Relaxed point defects in InGaS2 (C2/c)

Each is one defect in a periodic cell, named by the atoms that it adds and removes. Nearby atoms may have rearranged, and its site needn't be the most stable one. Unless it was free, the lattice is the bulk crystal's, which may come from another functional.

One S vacancy (Ga16In16S31, charge +2), loosely relaxed in r2SCAN+rVV10:
63
Lattice="10.1927 0 0.4395 0 10.2043 0 -1.936 0 15.0281" pbc="T T T"
S 2.251 3.931 1.24
S 9.386 1.99 1.274
S 4.869 6.591 1.383
S 7.496 9.013 1.502
In 4.231 1.85 1.578
In 2.715 8.828 1.572
In 9.561 6.816 1.695
In 7.15 4.414 2.013
Ga 0.606 2.876 2.448
Ga 8.188 0.635 2.528
Ga 3.394 5.354 2.615
Ga 5.973 7.949 2.855
S 1.664 1.065 3.388
S 1.925 6.757 3.666
S 4.58 9.366 3.942
S 4.646 3.979 3.963
S 9.61 4.279 4.17
S 7.289 6.83 4.346
S 7.593 0.971 4.611
Ga 3.236 7.955 5.093
Ga 5.857 5.363 5.341
Ga 1.006 0.654 5.436
Ga 8.576 2.842 5.54
In 2.3 4.395 6.078
In -0.259 6.723 6.112
In 5.005 1.808 6.32
In 6.465 8.866 6.443
S 1.761 9.051 6.456
S 4.338 6.573 6.563
S -0.238 1.945 6.705
S 6.933 3.912 6.731
S 1.331 6.213 8.725
S 3.696 3.457 8.772
S 6.456 1.155 8.958
S 8.812 8.58 8.953
In 3.401 8.413 9.33
In 1.417 1.129 9.437
In 8.484 3.348 9.603
In 6.423 6.245 9.663
Ga -0.173 7.381 9.996
Ga 2.445 4.791 10.115
Ga 4.944 2.259 10.254
Ga 7.544 9.884 10.307
S 1.032 3.481 11.311
S 1.17 8.571 11.421
S 3.653 0.844 11.487
S 3.658 6.144 11.481
S 6.101 8.585 11.503
S 8.724 1.027 11.711
S 6.261 3.483 11.677
S 8.741 5.969 11.691
Ga -0.251 9.886 12.63
Ga 2.359 2.258 12.724
Ga 4.829 4.776 12.875
Ga 7.444 7.391 12.912
In 0.807 6.303 13.297
In -1.158 3.322 13.415
In 5.905 1.102 13.514
In 3.854 8.372 13.669
S 0.847 1.124 14.009
S -1.517 8.554 13.974
S 3.592 3.438 14.22
S 5.946 6.252 14.219

One S vacancy (Ga16In16S31, charge -2), relaxed in r2SCAN+rVV10:
63
Lattice="10.1927 0 0.4395 0 10.2043 0 -1.936 0 15.0281" pbc="T T T"
S 2.288 4.02 1.292
S 4.577 6.859 1.278
S 7.26 9.252 1.348
S 9.74 1.764 1.376
In 4.257 1.882 1.807
In 9.361 7.149 1.936
In 2.14 9.291 1.993
In 7.517 3.429 2.09
Ga 0.759 2.837 2.521
Ga 3.36 5.52 2.632
Ga 5.865 8.09 2.681
Ga 9.158 10.065 2.836
S 1.963 6.871 3.841
S 1.865 1.434 3.917
S 4.675 4.151 3.906
S 4.606 9.448 4.008
S 7.271 6.928 4.083
S 7.487 1.302 4.176
S 9.672 4.286 4.164
Ga 0.19 0.014 5.212
Ga 5.92 5.511 5.249
Ga 3.347 8.027 5.266
Ga 8.53 2.832 5.496
In 1.757 3.782 5.84
In 4.924 1.961 6.021
In -0.203 7.357 5.973
In 6.929 9.226 6.031
S 6.957 4.035 6.638
S 4.608 6.73 6.627
S -0.369 1.92 6.694
S 2.017 9.219 6.654
S 1.288 6.135 8.724
S 3.708 3.423 8.764
S 6.393 1.075 8.95
In 3.383 8.222 8.976
S 8.758 8.509 8.996
In 8.396 3.304 9.283
In 1.398 1.092 9.394
In 6.376 6.257 9.677
Ga -0.174 7.323 10.022
Ga 2.447 4.74 10.107
Ga 4.933 2.245 10.256
Ga 7.518 9.864 10.342
S 1.009 3.45 11.291
S 1.17 8.554 11.398
S 3.663 0.819 11.495
S 3.599 6.091 11.513
S 6.112 8.573 11.584
S 8.731 1.024 11.685
S 6.247 3.465 11.673
S 8.736 5.92 11.717
Ga -0.267 9.853 12.597
Ga 2.341 2.237 12.69
Ga 4.806 4.747 12.871
Ga 7.456 7.339 12.955
In 0.881 6.232 13.28
In 5.855 1.159 13.544
In -1.181 3.201 13.679
S 0.862 1.075 13.983
In 3.974 8.309 14.002
S -1.486 8.526 13.984
S 3.555 3.404 14.201
S 5.97 6.159 14.241

One S vacancy (Ga16In16S31, charge +1, atomic moments summing to 0.6 μB), loosely relaxed in r2SCAN+rVV10:
63
Lattice="10.1927 0 0.4395 0 10.2043 0 -1.936 0 15.0281" pbc="T T T"
S 2.324 3.88 1.207
S 9.535 1.876 1.267
S 4.793 6.664 1.32
S 7.397 9.115 1.542
In 9.377 7.032 1.745
In 2.579 9.108 1.666
In 4.54 1.941 1.806
In 7.444 4.134 2.022
Ga 0.698 2.795 2.424
Ga 7.816 0.949 2.528
Ga 3.36 5.402 2.541
Ga 5.901 7.952 2.816
S 1.911 1.308 3.632
S 1.862 6.781 3.572
S 4.525 4.02 3.965
S 4.566 9.382 3.984
S 9.591 4.222 4.093
S 7.235 6.811 4.296
S 8.402 0.654 4.82
Ga 3.123 7.963 5.059
Ga 0.52 0.566 5.237
Ga 5.784 5.374 5.298
Ga 8.661 2.855 5.629
In 2.083 4.276 5.917
In -0.281 6.69 6.046
S 1.473 8.988 6.294
In 6.425 8.855 6.366
In 4.976 1.776 6.486
S 4.296 6.635 6.534
S 6.89 3.87 6.649
S -0.038 2.152 6.795
S 3.73 3.427 8.747
S 1.317 6.196 8.717
S 6.471 1.155 8.977
S 8.785 8.55 8.957
In 3.307 8.351 9.217
In 1.527 1.073 9.391
In 8.505 3.351 9.618
In 6.465 6.256 9.65
Ga -0.178 7.366 10
Ga 2.447 4.76 10.084
Ga 4.964 2.264 10.278
Ga 7.548 9.863 10.323
S 1.039 3.413 11.235
S 3.645 6.125 11.448
S 1.173 8.554 11.413
S 3.693 0.835 11.509
S 6.102 8.568 11.515
S 8.715 1.014 11.718
S 6.264 3.491 11.701
S 8.74 5.948 11.686
Ga -0.228 9.89 12.626
Ga 2.364 2.247 12.709
Ga 4.817 4.786 12.872
Ga 7.449 7.369 12.914
In 0.817 6.277 13.307
In 5.965 1.117 13.541
In -1.088 3.318 13.587
In 3.869 8.382 13.76
S 0.881 1.102 14.012
S -1.472 8.512 13.962
S 3.541 3.478 14.206
S 5.941 6.251 14.226

One S vacancy (Ga16In16S31, charge -1, atomic moments summing to 0.6 μB), relaxed in r2SCAN+rVV10:
63
Lattice="10.1927 0 0.4395 0 10.2043 0 -1.936 0 15.0281" pbc="T T T"
S 2.289 4.047 1.249
S 4.527 6.941 1.272
S 9.82 1.615 1.52
S 7.364 9.221 1.462
In 4.318 1.929 1.771
In 9.413 7.198 1.939
In 2.246 9.16 1.978
In 7.585 3.491 2.066
Ga 0.818 2.861 2.535
Ga 3.374 5.512 2.615
Ga 5.881 8.065 2.716
Ga 9.028 10.187 3.064
S 2.059 1.566 3.931
S 4.677 4.159 3.911
S 1.96 6.793 3.874
S 4.603 9.448 4.008
S 7.318 1.388 4.126
S 7.273 6.866 4.082
S 9.675 4.281 4.161
Ga 0.39 0.16 4.962
Ga 3.336 8.004 5.237
Ga 5.89 5.513 5.286
Ga 8.469 2.831 5.453
In 1.685 3.812 5.861
In -0.235 7.334 6.002
In 6.867 9.131 6.034
In 4.9 1.973 6.057
S -0.445 1.74 6.535
S 1.876 9.212 6.498
S 6.961 4.05 6.665
S 4.639 6.822 6.672
S 1.262 6.143 8.711
S 3.669 3.418 8.759
S 6.381 1.06 8.937
S 8.74 8.483 9.02
In 3.256 8.302 9.058
In 8.419 3.189 9.326
In 1.402 1.145 9.403
In 6.431 6.223 9.665
Ga -0.189 7.304 10.047
Ga 2.43 4.754 10.107
Ga 4.919 2.243 10.235
Ga 7.504 9.86 10.343
S 0.998 3.469 11.322
S -1.456 5.891 11.302
S 1.167 8.55 11.399
S 3.65 0.819 11.486
S 3.62 6.112 11.48
S 6.248 3.456 11.643
S 6.107 8.557 11.575
S 8.736 1.014 11.681
Ga -0.254 9.856 12.604
Ga 2.345 2.247 12.698
Ga 4.821 4.761 12.849
Ga 7.452 7.325 12.955
In 0.869 6.232 13.299
In 5.833 1.179 13.544
In -1.233 3.104 13.629
S 0.875 1.071 13.994
In 4.055 8.352 13.992
S -1.484 8.521 13.969
S 3.583 3.413 14.193
S 5.972 6.156 14.255

One Ga vacancy (Ga15In16S32, charge -3), relaxed in r2SCAN+rVV10:
63
Lattice="10.1927 0 0.4395 0 10.2043 0 -1.936 0 15.0281" pbc="T T T"
S 2.177 4.2 1.221
S 9.562 1.906 1.255
S 7.236 9.079 1.277
S 4.824 6.465 1.355
In 2.233 9.208 1.903
In 4.389 2.022 1.954
In 7.489 4.083 2.135
In 9.457 6.887 2.177
Ga 0.772 2.855 2.423
Ga 8.486 0.323 2.545
Ga 3.32 5.458 2.727
Ga 5.902 7.888 2.703
S -0.291 9.164 3.141
S 2.11 1.386 3.458
S 7.048 1.521 3.861
S -0.464 4.102 3.853
S 1.931 6.788 3.89
S 4.62 9.315 3.912
S 4.459 4.063 4.15
S 7.25 6.758 4.184
Ga 3.306 7.981 5.228
Ga 8.378 2.639 5.327
Ga 5.837 5.398 5.347
In -0.447 8.375 5.852
In 6.67 9.179 6.045
In 1.739 1.921 6.083
In 4.866 1.828 6.273
S 2.067 9.313 6.558
S 9.345 1.19 6.733
S 6.923 3.87 6.666
S 4.667 6.835 6.675
S 3.79 3.502 8.841
S 1.306 6.241 8.756
In 8.714 2.839 8.914
In 3.332 8.377 8.913
S 6.422 1.07 9.064
S 8.778 8.637 9.177
In 1.573 1.436 9.38
In 6.439 6.297 9.737
Ga 2.479 4.867 10.127
Ga -0.121 7.402 10.111
Ga 5.018 2.331 10.338
Ga 7.534 9.925 10.535
S 1.076 3.533 11.33
S -1.412 5.972 11.33
S 3.651 0.892 11.467
S 3.733 6.174 11.467
S 1.219 8.639 11.477
S 6.365 3.514 11.715
S 6.102 8.608 11.69
S 8.695 1.09 11.908
Ga 2.392 2.303 12.743
Ga -0.218 9.907 12.707
Ga 4.878 4.789 12.846
Ga 7.475 7.368 13.02
In 0.777 6.447 13.483
In 5.859 1.196 13.646
In -1.074 3.343 13.563
In 3.798 8.209 13.886
S 0.92 1.153 14.051
S -1.421 8.5 14.06
S 3.644 3.475 14.197
S 5.971 6.187 14.254

One Ga vacancy (Ga15In16S32, charge -2, atomic moments summing to 0.6 μB), relaxed in r2SCAN+rVV10:
63
Lattice="10.1927 0 0.4395 0 10.2043 0 -1.936 0 15.0281" pbc="T T T"
S 2.205 4.118 1.155
S 9.526 1.873 1.294
S 4.867 6.448 1.317
S 7.174 9.137 1.333
In 2.204 9.18 1.859
In 4.398 1.958 1.979
In 7.34 3.973 2.126
In 9.401 6.78 2.246
Ga 0.746 2.878 2.414
Ga 8.481 0.299 2.612
Ga 3.354 5.402 2.638
Ga 5.859 7.888 2.706
S -0.289 9.12 3.195
S 2.082 1.388 3.429
S 1.884 6.719 3.707
S 4.523 9.289 3.92
S 7.11 1.446 4.045
S 4.407 4.031 4.134
S 9.687 4.19 4.217
S 7.174 6.792 4.245
Ga 3.128 7.902 5.133
Ga 5.746 5.386 5.328
Ga 8.414 2.763 5.369
In 2.043 1.73 6.049
In 6.361 9.103 6.075
In 9.359 9.227 6.236
S 1.763 9.165 6.432
S -0.629 1.576 6.472
In 5.065 1.719 6.456
S 4.541 6.858 6.631
S 6.868 3.905 6.674
S 1.344 6.192 8.745
In 3.172 8.426 8.841
S 3.864 3.483 8.851
S 6.522 1.133 9.075
S 8.834 8.558 9.101
In 8.589 3.18 9.268
In 1.71 1.323 9.41
In 6.471 6.257 9.74
Ga 2.54 4.84 10.126
Ga -0.082 7.357 10.097
Ga 5.065 2.315 10.368
Ga 7.621 9.895 10.465
S 1.123 3.493 11.299
S -1.378 5.946 11.326
S -1.393 1.057 11.379
S 3.784 6.178 11.445
S 3.707 0.866 11.486
S 1.266 8.601 11.451
S 6.169 8.582 11.598
S 6.396 3.492 11.769
Ga 2.427 2.28 12.743
Ga -0.161 9.882 12.684
Ga 4.9 4.808 12.859
Ga 7.51 7.37 12.993
In 0.827 6.432 13.488
In -1.054 3.282 13.553
In 5.882 1.179 13.686
In 3.872 8.257 13.849
S 0.972 1.111 14.045
S -1.4 8.514 14.034
S 3.667 3.472 14.194
S 6.002 6.218 14.247

One In vacancy (Ga16In15S32, charge -1), relaxed in r2SCAN+rVV10:
63
Lattice="10.1927 0 0.4395 0 10.2043 0 -1.936 0 15.0281" pbc="T T T"
S 2.286 4.012 1.236
S 4.624 6.817 1.266
S 9.751 1.691 1.504
S 7.388 9.134 1.462
In 4.328 1.928 1.656
In 9.446 7.052 1.888
In 2.387 9.054 1.913
In 7.487 3.925 2.134
Ga 0.811 2.858 2.544
Ga 3.408 5.448 2.612
Ga 5.902 7.966 2.744
Ga 8.511 0.351 2.849
S 1.997 6.76 3.83
S -0.471 9.202 3.772
S 2.162 1.638 3.923
S 4.633 4.102 3.964
S 4.607 9.383 3.98
S 7.093 1.648 4.069
S 7.249 6.735 4.113
S 9.702 4.278 4.203
Ga 0.742 0.348 5.143
Ga 3.325 7.975 5.243
Ga 5.844 5.441 5.348
Ga 8.434 2.861 5.469
In 1.739 3.895 5.897
In -0.186 7.013 6.048
In 6.846 9.036 6.076
In 4.891 1.96 6.309
S -0.479 1.701 6.496
S 1.849 9.14 6.542
S 6.969 4.044 6.75
S 4.609 6.796 6.683
S 1.291 6.175 8.708
S 3.84 3.597 8.78
S 6.41 1.078 8.932
S 8.732 8.489 8.97
In 3.328 8.498 9.353
In 8.698 3.122 9.615
In 6.326 6.087 9.64
Ga -0.208 7.308 10
Ga 2.414 4.757 10.089
Ga 4.941 2.259 10.222
Ga 7.493 9.834 10.31
S 0.999 3.502 11.319
S 3.69 0.824 11.449
S 1.145 8.526 11.386
S 3.606 6.118 11.512
S 6.085 8.541 11.547
S 8.655 0.992 11.712
S 6.272 3.475 11.662
S 8.725 5.899 11.714
Ga 2.338 2.214 12.62
Ga -0.255 9.854 12.576
Ga 4.825 4.754 12.868
Ga 7.444 7.332 12.934
In 0.856 6.152 13.257
In 5.843 1.155 13.502
In -1.191 3.167 13.467
In 3.91 8.334 13.687
S 0.871 1.072 13.952
S -1.501 8.53 13.95
S 3.562 3.392 14.16
S 5.944 6.197 14.242

One interstitial S atom (Ga16In16S33, charge -2), relaxed in r2SCAN+rVV10:
65
Lattice="10.1927 0 0.4395 0 10.2043 0 -1.936 0 15.0281" pbc="T T T"
S 6.011 1.364 1.163
S 2.145 4.103 1.28
S 4.846 6.652 1.368
S 9.917 1.414 1.634
S 7.809 8.687 1.641
In 3.5 0.067 1.779
In 0.746 8.584 1.807
In 9.255 5.755 2.031
In 6.709 3.812 2.128
Ga 7.856 0.667 2.33
Ga 0.901 2.755 2.632
Ga 3.393 5.432 2.628
Ga 6.117 7.765 2.88
S -0.313 4.186 3.936
S 2.263 1.561 3.999
S 4.661 4.076 3.997
S 2.086 6.729 3.967
S 4.886 9.281 4.068
S 7.19 1.614 4.315
S 7.4 6.601 4.336
S 9.579 9.236 4.644
Ga 0.821 0.352 5.306
Ga 3.46 7.97 5.299
Ga 5.874 5.381 5.472
Ga 8.555 2.849 5.648
In 1.959 4.196 5.902
In -0.216 7.033 5.862
In 7.164 9.333 6.128
In 4.859 1.789 6.191
S 2.11 9.227 6.619
S -0.327 1.76 6.696
S 4.55 6.649 6.776
S 6.971 3.96 6.857
S 3.643 3.449 8.733
S 1.345 6.291 8.656
S 6.362 1.152 8.921
S 8.854 8.684 8.951
In 1.437 1.27 9.351
In 3.512 8.604 9.354
In 6.551 6.47 9.48
In 8.582 3.547 9.603
Ga 2.461 4.895 10.026
Ga -0.075 7.487 9.953
Ga 4.961 2.36 10.226
Ga 7.557 10.007 10.28
S -1.363 1.196 11.101
S -1.346 6.093 11.25
S 1.004 3.668 11.263
S 3.641 6.335 11.318
S 6.303 3.737 11.436
S 1.252 8.706 11.37
S 6.13 8.708 11.467
S 3.728 1.02 11.625
Ga -0.178 10.06 12.5
Ga 2.312 2.482 12.675
Ga 4.879 5.025 12.656
Ga 7.491 7.517 12.835
In 0.903 6.406 13.277
In -1.591 3.01 13.685
In 5.596 1.61 13.814
S -1.465 8.752 13.808
S 0.82 1.316 13.936
S 3.612 3.765 14.027
S 6.046 6.31 14.12
In 4.181 8.553 14.297

One interstitial Ga atom (Ga17In16S32, charge +3), loosely relaxed in r2SCAN+rVV10:
65
Lattice="10.1927 0 0.4395 0 10.2043 0 -1.936 0 15.0281" pbc="T T T"
Ga 6.402 5.036 0.745
S 2.323 3.974 1.211
S 4.791 6.593 1.284
S 7.387 9.061 1.439
S 9.563 1.842 1.505
In 4.308 1.677 1.737
In 9.544 6.999 1.98
In 2.202 9.109 1.988
In 7.745 3.567 2.434
Ga 0.843 2.863 2.524
Ga 3.392 5.305 2.686
Ga 8.493 0.26 2.818
Ga 5.98 7.942 2.809
S -0.397 9.173 3.686
S 1.99 6.687 3.771
S 2.144 1.6 3.874
S 4.586 9.328 3.917
S 7.1 1.634 4.04
S 4.649 4.005 4.029
S 9.59 4.249 4.131
S 7.288 6.711 4.19
Ga 0.754 0.31 5.136
Ga 3.326 7.895 5.176
Ga 5.839 5.404 5.363
Ga 8.443 2.816 5.552
In 1.946 3.949 6.002
In -0.248 6.954 6.079
In 6.73 8.92 6.218
In 4.89 1.807 6.322
S -0.456 1.643 6.503
S 1.85 9.05 6.473
S 4.576 6.758 6.69
S 6.924 3.975 6.773
S 3.562 3.378 8.769
S 1.267 6.221 8.755
S 6.321 1.008 8.949
S 8.74 8.542 9.009
In 3.307 8.384 9.108
In 1.306 1.115 9.429
In 8.481 3.211 9.441
In 6.449 6.257 9.58
Ga 2.406 4.802 10.114
Ga -0.222 7.364 10.05
Ga 4.872 2.213 10.213
Ga 7.484 9.858 10.346
S 0.948 3.612 11.402
S 3.689 6.163 11.417
S 1.126 8.599 11.449
S 6.301 3.434 11.495
S 3.578 0.929 11.615
S 8.708 1.025 11.699
S 6.02 8.653 11.651
S 8.653 6.013 11.79
Ga 4.917 4.748 12.653
Ga -0.283 9.911 12.669
Ga 2.196 2.32 12.751
Ga 7.41 7.496 13.004
In 3.482 8.565 13.336
In -1.362 3.29 13.405
In 0.633 6.253 13.383
In 6.067 1 13.524
S 0.781 1.16 14.068
S -1.56 8.633 14.059
S 3.721 3.471 14.161
S 6.084 5.924 14.239

One interstitial Ga atom (Ga17In16S32, charge +1), loosely relaxed in r2SCAN+rVV10:
65
Lattice="10.1927 0 0.4395 0 10.2043 0 -1.936 0 15.0281" pbc="T T T"
S 2.383 3.924 1.289
S 4.665 6.811 1.346
S 7.528 9.073 1.507
In 3.91 1.357 1.609
S 9.736 1.798 1.577
In 9.896 7.458 1.848
In 2.507 8.756 1.833
In 8.217 4.896 2.023
Ga 6.101 3.007 2.386
Ga 0.859 2.877 2.626
Ga 3.449 5.39 2.659
Ga 5.999 7.958 2.812
Ga 8.545 0.394 2.879
S -0.465 9.247 3.836
S -0.4 4.311 3.885
S 2.079 6.73 3.896
S 2.221 1.673 4.012
S 4.695 9.363 4.044
S 4.671 4.1 4.101
S 7.114 1.604 4.195
S 7.319 6.716 4.199
Ga 0.803 0.348 5.186
Ga 3.407 7.959 5.295
Ga 8.476 2.898 5.525
Ga 5.917 5.467 5.455
In 1.738 3.898 6
In -0.195 7.03 6.024
In 6.898 9.059 6.16
In 4.856 1.851 6.361
S -0.456 1.688 6.535
S 1.913 9.128 6.559
S 6.985 4.016 6.82
S 4.647 6.787 6.782
S 3.599 3.371 8.744
S 1.23 6.153 8.666
S 6.33 1.048 8.916
S 8.705 8.497 8.969
In 3.332 8.335 9.279
In 1.319 1.079 9.363
In 8.458 3.219 9.526
In 6.41 6.174 9.568
Ga 2.34 4.741 10.048
Ga -0.236 7.296 9.986
Ga 4.861 2.197 10.222
Ga 7.437 9.832 10.297
S 0.923 3.446 11.263
S 3.536 6.09 11.425
S 1.102 8.52 11.391
S 3.586 0.788 11.48
S 6.01 8.518 11.481
S 6.193 3.428 11.609
S 8.635 0.985 11.67
S 8.685 5.866 11.666
Ga 2.285 2.253 12.647
Ga -0.325 9.843 12.559
Ga 4.752 4.739 12.785
Ga 7.346 7.28 12.846
In 0.745 6.173 13.247
In -1.306 3.179 13.454
In 5.739 1.221 13.583
In 3.85 8.309 13.623
S 0.763 1.115 13.922
S -1.598 8.483 13.855
S 3.521 3.415 14.128
S 5.847 6.176 14.166

One interstitial Ga atom (Ga17In16S32, charge +2, atomic moments summing to 0.6 μB), loosely relaxed in r2SCAN+rVV10:
65
Lattice="10.1927 0 0.4395 0 10.2043 0 -1.936 0 15.0281" pbc="T T T"
Ga 6.257 5.023 0.748
S 2.331 4.01 1.256
S 4.723 6.73 1.304
S 7.427 9.093 1.455
S 9.624 1.889 1.552
In 4.36 1.753 1.697
In 9.503 6.964 1.925
In 2.182 9.148 2.009
In 7.845 3.819 2.53
Ga 0.893 2.866 2.591
Ga 3.388 5.392 2.701
Ga 8.514 0.331 2.832
Ga 5.997 7.991 2.823
S -0.386 9.217 3.697
S 2.005 6.764 3.817
S 2.2 1.582 3.917
S -0.401 4.249 3.912
S 4.664 4.065 4.003
S 4.634 9.381 3.961
S 7.139 1.709 4.056
S 7.304 6.725 4.187
Ga 0.762 0.33 5.162
Ga 3.365 7.954 5.216
Ga 5.853 5.425 5.376
Ga 8.472 2.824 5.604
In 1.91 3.904 5.964
In -0.25 7.005 6.027
In 6.808 8.987 6.177
In 4.879 1.846 6.259
S 1.884 9.1 6.512
S -0.468 1.606 6.565
S 4.621 6.798 6.709
S 6.94 4.005 6.79
S 1.235 6.169 8.71
S 3.59 3.352 8.763
S 6.331 0.997 8.933
S 8.703 8.5 8.997
In 3.309 8.331 9.143
In 1.342 1.085 9.358
In 8.458 3.224 9.517
In 6.429 6.244 9.569
Ga -0.243 7.31 10.018
Ga 2.365 4.745 10.072
Ga 4.876 2.177 10.209
Ga 7.459 9.831 10.337
S 0.892 3.489 11.268
S 3.606 6.12 11.4
S 1.103 8.537 11.426
S 3.576 0.814 11.522
S 6.253 3.388 11.559
S 6.012 8.582 11.613
S 8.649 0.983 11.726
S 8.649 5.939 11.747
Ga 2.191 2.235 12.629
Ga -0.307 9.852 12.643
Ga 4.834 4.727 12.663
Ga 7.382 7.4 12.978
In 3.537 8.544 13.337
In 0.63 6.236 13.353
In 6.023 1.049 13.532
In -1.265 3.26 13.487
S 0.8 1.094 14.008
S -1.544 8.524 14.027
S 3.546 3.455 14.08
S 5.985 5.963 14.217

One interstitial In atom (Ga16In17S32, charge +3), relaxed in r2SCAN+rVV10:
65
Lattice="10.1927 0 0.4395 0 10.2043 0 -1.936 0 15.0281" pbc="T T T"
In 7.172 2.161 0.425
S 4.514 6.845 1.211
S 2.344 3.866 1.26
S 9.905 1.393 1.527
S 7.347 9.234 1.451
In 4.129 1.661 1.794
In 9.561 7.098 1.932
In 2.391 8.926 1.92
Ga 0.786 2.765 2.521
Ga 3.435 5.379 2.572
In 7.21 3.916 2.687
Ga 5.864 7.963 2.658
Ga 8.565 0.245 2.956
S 7.221 6.512 3.832
S 2.017 6.629 3.825
S 4.787 4.031 3.875
S -0.505 9.106 3.935
S 2.161 1.678 3.998
S 9.546 4.203 4.026
S 4.654 9.325 4.022
S 7.171 1.552 4.238
Ga 0.783 0.295 5.194
Ga 3.338 7.889 5.209
Ga 5.878 5.439 5.37
Ga 8.511 2.834 5.58
In 1.784 3.962 6.004
In -0.196 6.88 6.035
In 6.858 9.094 6.175
In 4.88 1.892 6.277
S 1.86 9.018 6.529
S -0.328 1.751 6.579
S 4.603 6.715 6.684
S 7.007 4.059 6.773
S 3.611 3.43 8.717
S 1.298 6.239 8.735
S 6.399 1.096 8.929
S 8.722 8.544 8.965
In 3.347 8.378 9.202
In 1.537 1.146 9.285
In 6.458 6.217 9.457
In 8.535 3.275 9.576
Ga -0.209 7.383 10.015
Ga 2.4 4.802 10.104
Ga 4.899 2.28 10.164
Ga 7.508 9.866 10.292
S 0.986 3.422 11.231
S 3.724 6.152 11.368
S 1.125 8.641 11.383
S 3.737 0.886 11.58
S 6.223 3.432 11.652
S 8.656 5.986 11.672
S 6.101 8.79 11.783
S 8.548 1.028 11.856
Ga 2.316 2.286 12.701
Ga -0.258 9.89 12.68
Ga 4.837 4.822 12.83
In 6.104 0.999 13.014
Ga 7.434 7.359 13.021
In 0.691 6.336 13.299
In -1.059 3.419 13.604
In 3.701 8.164 13.692
S 0.849 1.147 14.019
S -1.385 8.45 14.029
S 3.363 3.691 14.146
S 5.943 6.182 14.281

One interstitial In atom (Ga16In17S32, charge +1), relaxed in r2SCAN+rVV10:
65
Lattice="10.1927 0 0.4395 0 10.2043 0 -1.936 0 15.0281" pbc="T T T"
S 2.331 4.19 1.242
S 4.657 6.958 1.337
S 7.597 9.138 1.515
S 9.802 1.866 1.561
In 9.708 7.333 1.576
In 2.025 8.645 1.846
In 3.813 0.776 1.994
In 8.21 4.839 2.045
In 5.974 2.879 2.089
Ga 0.94 3.012 2.562
Ga 3.474 5.526 2.652
Ga 6.041 8.012 2.796
Ga 8.669 0.434 2.899
S -0.381 4.392 3.832
S -0.24 9.321 3.783
S 2.133 6.868 3.94
S 2.284 1.84 4.006
S 4.654 4.213 4.09
S 7.375 6.746 4.131
S 4.88 9.464 4.142
S 7.229 1.589 4.243
Ga 0.891 0.48 5.189
Ga 3.471 8.095 5.315
Ga 5.958 5.54 5.417
Ga 8.532 2.977 5.507
In 1.823 4.106 6.033
In -0.204 7.161 5.98
In 7.064 9.148 6.18
In 4.911 1.985 6.311
S -0.355 1.825 6.527
S 2.006 9.283 6.579
S 7.047 4.114 6.799
S 4.725 6.887 6.764
S 1.148 6.108 8.634
S 3.511 3.335 8.7
S 6.256 0.995 8.852
S 8.691 8.519 8.949
In 1.234 1.046 9.327
In 3.321 8.35 9.299
In 6.338 6.145 9.487
In 8.471 3.255 9.592
Ga 2.27 4.712 10.027
Ga -0.284 7.286 9.955
Ga 4.804 2.165 10.16
Ga 7.39 9.829 10.26
S 0.871 3.42 11.267
S 3.497 6.065 11.365
S 1.056 8.495 11.366
S 5.936 8.51 11.399
S 3.54 0.768 11.451
S 6.134 3.4 11.543
S 8.641 5.837 11.614
S 8.546 0.981 11.673
Ga -0.355 9.846 12.519
Ga 2.22 2.194 12.648
Ga 4.691 4.7 12.727
Ga 7.258 7.242 12.738
In 0.655 6.165 13.247
In 5.745 1.153 13.495
In -1.258 3.159 13.549
In 3.743 8.259 13.581
S -1.689 8.444 13.75
S 0.728 1.044 13.942
S 3.45 3.411 14.094
S 5.783 6.16 14.083

One interstitial In atom (Ga16In17S32, charge +2, atomic moments summing to 0.7 μB), relaxed in r2SCAN+rVV10:
65
Lattice="10.1927 0 0.4395 0 10.2043 0 -1.936 0 15.0281" pbc="T T T"
In 6.938 1.987 0.522
S 2.354 3.894 1.282
S 4.617 6.798 1.272
S 9.89 1.474 1.54
S 7.413 9.137 1.507
In 4.057 1.626 1.795
In 9.521 7.056 1.901
In 2.401 8.889 1.911
In 7.305 4.163 2.527
Ga 0.788 2.809 2.555
Ga 3.462 5.379 2.621
Ga 5.901 7.949 2.75
Ga 8.587 0.273 2.956
S 2.037 6.663 3.837
S 4.799 4.035 3.901
S -0.446 9.12 3.895
S 2.166 1.683 4.012
S 4.634 9.347 4.023
S 7.249 6.646 4.076
S 7.156 1.572 4.17
S 9.64 4.239 4.159
Ga 0.781 0.307 5.203
Ga 3.349 7.911 5.244
Ga 5.848 5.416 5.419
Ga 8.471 2.825 5.544
In 1.714 3.97 5.936
In -0.19 6.908 6.025
In 6.893 9.067 6.122
In 4.887 1.854 6.224
S 1.875 9.053 6.548
S -0.393 1.717 6.563
S 4.574 6.716 6.729
S 6.982 4.017 6.793
S 3.618 3.415 8.71
S 1.298 6.232 8.72
S 6.399 1.102 8.916
S 8.744 8.537 8.947
In 3.351 8.372 9.214
In 1.526 1.16 9.298
In 8.523 3.264 9.54
In 6.449 6.219 9.516
Ga -0.2 7.375 10.001
Ga 2.403 4.79 10.079
Ga 4.902 2.274 10.17
Ga 7.515 9.866 10.259
S 0.97 3.447 11.225
S 3.705 6.147 11.359
S 1.13 8.613 11.392
S 3.703 0.879 11.544
S 6.237 3.438 11.636
S 8.69 5.97 11.676
S 6.098 8.73 11.674
S 8.583 1.017 11.799
Ga 2.31 2.299 12.672
Ga -0.262 9.886 12.653
Ga 4.836 4.805 12.803
Ga 7.433 7.364 12.966
In 6.116 0.964 13.054
In 0.698 6.33 13.29
In -1.085 3.365 13.633
In 3.749 8.162 13.727
S 0.855 1.14 13.994
S -1.446 8.489 13.998
S 3.344 3.71 14.109
S 5.939 6.197 14.229
